Relaxed structures from a DFT study of H2 adsorbed on Si/Ti-terminated Ti5Si3(0001)

They can include metastable forms and reference structures, such as a clean host or a free molecule. Learned potentials proposed many of the starting structures, and made any amorphous part.

A slab (H2Si36Ti54, net moment 1.9 μB), relaxed in rev-vdW-DF2 with the first 48 atoms held:
92
Lattice="12.894 0 0 -6.447 11.1665 0 0 0 22.5" pbc="T T F"
Si 6.447 0.807 6
Si 2.525 1.458 6
Si 10.369 1.458 6
Ti 0 1.858 6
Ti 4.838 2.793 6
Ti 8.056 2.793 6
Si 0 4.529 6
Si 3.922 5.18 6
Si 8.972 5.18 6
Ti 6.447 5.58 6
Ti -1.609 6.515 6
Ti 1.609 6.515 6
Si 6.447 8.251 6
Si -2.525 8.902 6
Si 2.525 8.902 6
Ti 0 9.303 6
Ti -4.838 10.237 6
Ti 4.838 10.237 6
Ti 4.298 0 7.276
Ti 8.596 0 7.276
Ti -2.149 3.722 7.276
Ti 2.149 3.722 7.276
Ti -4.298 7.444 7.276
Ti 4.298 7.444 7.276
Ti 1.609 0.929 8.552
Ti 11.285 0.929 8.552
Ti 6.447 1.864 8.552
Si 3.922 2.264 8.552
Si 8.972 2.264 8.552
Si 0 2.915 8.552
Ti 4.838 4.651 8.552
Ti 8.056 4.651 8.552
Ti 0 5.586 8.552
Si -2.525 5.987 8.552
Si 2.525 5.987 8.552
Si 6.447 6.637 8.552
Ti -1.609 8.373 8.552
Ti 1.609 8.373 8.552
Ti 6.447 9.308 8.552
Si -3.922 9.709 8.552
Si 3.922 9.709 8.552
Si 0 10.36 8.552
Ti 4.298 0 9.829
Ti 8.596 0 9.829
Ti -2.149 3.722 9.829
Ti 2.149 3.722 9.829
Ti -4.298 7.444 9.829
Ti 4.298 7.444 9.829
Si 6.448 0.771 11.091
Si 2.556 1.476 11.095
Si 10.336 1.478 11.096
Ti 0.001 1.827 11.084
Ti 4.866 2.809 11.076
Ti 8.026 2.807 11.074
Si 0.001 4.497 11.09
Si 3.89 5.199 11.091
Si 9 5.196 11.106
Ti 6.444 5.549 11.076
Ti -1.58 6.532 11.079
Ti 1.582 6.534 11.08
Si 6.448 8.214 11.096
Si -2.553 8.92 11.09
Si 2.557 8.921 11.094
Ti 0.002 9.27 11.082
Ti -4.865 10.254 11.083
Ti 4.868 10.255 11.082
Ti 8.596 0.002 12.542
Ti -2.139 3.73 12.537
Ti 2.147 3.725 12.538
Ti -4.288 7.448 12.537
Ti 4.302 7.444 12.542
Ti -2.145 11.165 12.538
Ti 1.627 0.939 13.474
Ti 11.277 0.935 13.467
Ti 6.449 1.859 13.459
Ti 4.835 4.655 13.458
Ti 8.072 4.66 13.528
Ti 0.007 5.567 13.468
Ti -1.623 8.388 13.469
Ti 1.63 8.385 13.47
Ti 6.449 9.298 13.467
Si 3.954 2.283 13.662
Si 8.951 2.287 13.661
Si 0.002 2.875 13.68
Si -2.479 6.013 13.67
Si 2.495 6.007 13.671
Si 6.456 6.607 13.665
Si -3.955 9.73 13.677
Si 3.958 9.729 13.673
Si 0.003 10.322 13.675
H 8.333 4.336 15.511
H 7.963 5.04 15.517

A slab (H2Si36Ti54, net moment 1.8 μB), relaxed in rev-vdW-DF2 with the first 48 atoms held:
92
Lattice="12.894 0 0 -6.447 11.1665 0 0 0 22.5" pbc="T T F"
Si 6.447 0.807 6
Si 2.525 1.458 6
Si 10.369 1.458 6
Ti 0 1.858 6
Ti 4.838 2.793 6
Ti 8.056 2.793 6
Si 0 4.529 6
Si 3.922 5.18 6
Si 8.972 5.18 6
Ti 6.447 5.58 6
Ti -1.609 6.515 6
Ti 1.609 6.515 6
Si 6.447 8.251 6
Si -2.525 8.902 6
Si 2.525 8.902 6
Ti 0 9.303 6
Ti -4.838 10.237 6
Ti 4.838 10.237 6
Ti 4.298 0 7.276
Ti 8.596 0 7.276
Ti -2.149 3.722 7.276
Ti 2.149 3.722 7.276
Ti -4.298 7.444 7.276
Ti 4.298 7.444 7.276
Ti 1.609 0.929 8.552
Ti 11.285 0.929 8.552
Ti 6.447 1.864 8.552
Si 3.922 2.264 8.552
Si 8.972 2.264 8.552
Si 0 2.915 8.552
Ti 4.838 4.651 8.552
Ti 8.056 4.651 8.552
Ti 0 5.586 8.552
Si -2.525 5.987 8.552
Si 2.525 5.987 8.552
Si 6.447 6.637 8.552
Ti -1.609 8.373 8.552
Ti 1.609 8.373 8.552
Ti 6.447 9.308 8.552
Si -3.922 9.709 8.552
Si 3.922 9.709 8.552
Si 0 10.36 8.552
Ti 4.298 0 9.829
Ti 8.596 0 9.829
Ti -2.149 3.722 9.829
Ti 2.149 3.722 9.829
Ti -4.298 7.444 9.829
Ti 4.298 7.444 9.829
Si 6.448 0.774 11.091
Si 2.553 1.474 11.107
Si 10.338 1.476 11.091
Ti -0.003 1.826 11.076
Ti 4.867 2.81 11.078
Ti 8.03 2.811 11.081
Si 0.001 4.492 11.096
Si 3.895 5.197 11.09
Si 9.005 5.199 11.094
Ti 6.449 5.548 11.081
Ti -1.579 6.533 11.081
Ti 1.583 6.532 11.083
Si 6.448 8.215 11.091
Si -2.557 8.921 11.096
Si 2.556 8.92 11.095
Ti 0.001 9.271 11.083
Ti -4.867 10.251 11.076
Ti 4.866 10.253 11.076
Ti 4.307 0.007 12.537
Ti 8.596 0.004 12.538
Ti -2.146 3.721 12.543
Ti 2.16 3.727 12.537
Ti -4.297 7.448 12.543
Ti 4.301 7.442 12.538
Ti 1.627 0.939 13.531
Ti 11.283 0.933 13.457
Ti 6.454 1.846 13.469
Ti 4.825 4.666 13.468
Ti 8.076 4.663 13.47
Ti 0.002 5.577 13.467
Ti -1.616 8.379 13.467
Ti 1.627 8.383 13.474
Ti 6.449 9.304 13.458
Si 3.968 2.291 13.669
Si 8.942 2.286 13.673
Si 0.009 2.886 13.664
Si -2.49 6.007 13.672
Si 2.492 6.009 13.678
Si 6.45 6.601 13.672
Si -3.943 9.732 13.664
Si 3.954 9.727 13.662
Si 0.003 10.321 13.677
H 1.888 0.63 15.518
H 1.493 1.32 15.519

A slab (H2Si36Ti54, net moment 1.8 μB), relaxed in rev-vdW-DF2 with the first 48 atoms held:
92
Lattice="12.894 0 0 -6.447 11.1665 0 0 0 22.5" pbc="T T F"
Si 6.447 0.807 6
Si 2.525 1.458 6
Si 10.369 1.458 6
Ti 0 1.858 6
Ti 4.838 2.793 6
Ti 8.056 2.793 6
Si 0 4.529 6
Si 3.922 5.18 6
Si 8.972 5.18 6
Ti 6.447 5.58 6
Ti -1.609 6.515 6
Ti 1.609 6.515 6
Si 6.447 8.251 6
Si -2.525 8.902 6
Si 2.525 8.902 6
Ti 0 9.303 6
Ti -4.838 10.237 6
Ti 4.838 10.237 6
Ti 4.298 0 7.276
Ti 8.596 0 7.276
Ti -2.149 3.722 7.276
Ti 2.149 3.722 7.276
Ti -4.298 7.444 7.276
Ti 4.298 7.444 7.276
Ti 1.609 0.929 8.552
Ti 11.285 0.929 8.552
Ti 6.447 1.864 8.552
Si 3.922 2.264 8.552
Si 8.972 2.264 8.552
Si 0 2.915 8.552
Ti 4.838 4.651 8.552
Ti 8.056 4.651 8.552
Ti 0 5.586 8.552
Si -2.525 5.987 8.552
Si 2.525 5.987 8.552
Si 6.447 6.637 8.552
Ti -1.609 8.373 8.552
Ti 1.609 8.373 8.552
Ti 6.447 9.308 8.552
Si -3.922 9.709 8.552
Si 3.922 9.709 8.552
Si 0 10.36 8.552
Ti 4.298 0 9.829
Ti 8.596 0 9.829
Ti -2.149 3.722 9.829
Ti 2.149 3.722 9.829
Ti -4.298 7.444 9.829
Ti 4.298 7.444 9.829
Si 6.447 0.771 11.095
Si 2.553 1.472 11.09
Si 10.34 1.473 11.09
Ti 0 1.824 11.079
Ti 4.865 2.808 11.084
Ti 8.028 2.808 11.083
Si 0 4.496 11.107
Si 3.889 5.198 11.096
Si 9.005 5.198 11.096
Ti 6.447 5.546 11.082
Ti -1.583 6.534 11.075
Ti 1.582 6.534 11.074
Si 6.447 8.214 11.094
Si -2.557 8.92 11.091
Si 2.556 8.919 11.091
Ti 0 9.27 11.076
Ti -4.867 10.252 11.08
Ti 4.867 10.252 11.082
Ti 4.295 0.001 12.538
Ti 2.147 3.709 12.537
Ti 10.747 3.711 12.537
Ti -4.297 7.441 12.542
Ti 4.297 7.443 12.542
Ti 2.153 11.165 12.538
Ti 1.629 0.932 13.468
Ti 11.265 0.933 13.469
Ti 6.447 1.842 13.474
Ti 4.828 4.655 13.466
Ti 8.066 4.655 13.466
Ti 0.001 5.567 13.53
Ti -1.613 8.373 13.458
Ti 1.614 8.373 13.458
Ti 6.447 9.285 13.47
Si 3.959 2.283 13.681
Si 8.936 2.282 13.678
Si 0 2.863 13.67
Si -2.494 5.994 13.664
Si 2.496 5.992 13.661
Si 6.447 6.596 13.674
Si -3.955 9.724 13.671
Si 3.956 9.725 13.674
Si 0 10.324 13.662
H -0.394 5.489 15.52
H 0.402 5.497 15.52
